Relaxed surfaces of ZnN6 (C2)

Miller indices refer to the conventional cell with roughly a = 11.1 Å, b = 5.5 Å, c = 7.0 Å, beta = 114.5°. A slab's termination, or an adsorbate's site, needn't be the most stable one. Unless it was free, the lattice is the bulk crystal's, which may come from another functional.

A (51-1) slab (72 N and 12 Zn atoms), relaxed in r2SCAN+rVV10 with the first 33 atoms held:
84
Lattice="9.002 0 0 1.5358 10.5646 0 0 0 25.927" pbc="T T F"
N 4.38 0.664 10.958
N 3.476 1.352 10.963
N 2.488 2.063 10.986
N 2.809 9.821 10.956
N 7.406 8.39 11.173
Zn 0.726 1.112 11.323
N 3.471 9.03 11.501
N 8.16 9.244 11.611
N 2.786 5.284 11.94
N 1.928 6.141 12.039
N 4.069 8.168 12.01
N 8.861 10.037 12.017
N 1.117 6.935 12.097
Zn 5.967 7.842 12.426
N 4.709 3.149 12.948
N 7.817 4.557 12.951
N 6.912 5.245 12.956
N 5.925 5.956 12.979
N 0.305 1.718 13.166
Zn 4.163 5.005 13.316
N 5.372 2.359 13.494
N 1.059 2.572 13.603
N 6.223 9.177 13.933
N 5.97 1.496 14.003
N 1.76 3.366 14.01
N 5.365 10.034 14.031
N 3.018 0.263 14.09
Zn 7.867 1.17 14.418
N 8.146 7.042 14.941
N 2.251 8.45 14.944
N 1.347 9.138 14.948
N 9.361 9.848 14.971
N 3.742 5.611 15.159
N 5.865 2.844 6.8
N 6.559 1.901 6.903
N 7.228 0.948 6.951
N 2.334 2.446 7.065
N 1.757 1.449 7.279
N 1.204 0.437 7.457
Zn 4.168 2.648 7.8
N 4.338 0.652 8.168
N 6.534 8.98 8.177
N 6.235 10.115 8.188
Zn 8.447 0.183 8.316
N 9.617 8.876 8.806
N 8.37 6.105 8.947
N 1.554 8.101 8.918
N 2.389 7.341 9.032
N 3.952 4.1 9.131
Zn 7.815 7.967 9.242
N 4.733 5.021 9.322
N 9.028 5.284 9.448
N 5.423 5.895 9.535
N 8.395 1.409 9.905
N 9.624 4.383 9.897
N 7.484 2.202 10.067
N 6.64 2.946 10.215
Zn 2.472 3.976 10.458
Zn 7.626 8.898 15.343
N 8.861 6.225 15.368
N 4.438 6.5 15.58
N 9.514 5.326 15.718
N 8.116 2.438 16
N 7.336 3.379 16.006
N 6.567 4.207 15.968
N 5.066 7.356 15.996
Zn 2.265 5.251 16.607
N 4.366 2.123 16.826
Zn 0.753 2.255 16.948
N 3.399 2.697 16.951
N 1.151 0.383 17.106
N 2.352 3.324 17.09
N 6.902 9.463 17.069
N 3.392 10.2 17.673
N 7.575 10.246 17.729
N 2.524 6.683 17.839
N 1.625 7.486 17.851
Zn 5.547 8.218 17.892
N 9.801 8.281 17.888
N 4.019 9.413 18.248
N 6.649 0.425 18.326
N 7.995 5.372 18.438
N 7.11 6.079 18.63
N 6.161 6.762 18.912

A (111) slab (36 N and 6 Zn atoms), relaxed in r2SCAN+rVV10 with the first 22 atoms held:
42
Lattice="6.0856 0 0 -0.337 8.9957 0 0 0 26.8203" pbc="T T F"
N 2.148 2.986 11.064
N 4.161 8.897 11.108
N 5.333 4.062 11.332
N 1.561 6.902 11.633
N 4.308 0.883 11.802
N 1.59 2.211 11.823
N 5.048 4.91 12.157
N 1.072 1.49 12.529
N 1.928 7.579 12.51
N 4.815 5.713 12.926
Zn 4.508 0.848 13.758
N 1.783 4.464 13.894
N 4.785 2.757 14.154
Zn 1.206 8.099 14.268
N 5.354 8.448 14.526
N 1.619 5.363 14.57
N 2.792 0.528 14.794
N 5.105 3.368 15.095
N 1.429 6.344 15.264
N 4.797 7.672 15.285
N 2.506 1.375 15.619
N 4.279 6.952 15.991
N 1.869 4.086 8.481
N 2.892 3.53 8.623
N 3.905 2.963 8.803
Zn 0.978 4.42 10.281
N 4.333 7.969 10.481
N 1.255 6.307 10.677
Zn 4.086 2.623 10.828
N 5.499 4.011 15.982
N 2.254 2.196 16.356
Zn 4.711 5.197 17.293
Zn 1.719 6.516 17.294
N 4.556 0.484 17.632
N 3.253 8.862 17.734
N 2.883 4.977 17.809
N 2.211 8.278 17.835
N 0.004 6.124 18.256
N 2.448 4.125 18.579
N 5.795 6.843 19.214
N 2.006 3.355 19.277
N 5.551 7.491 20.104
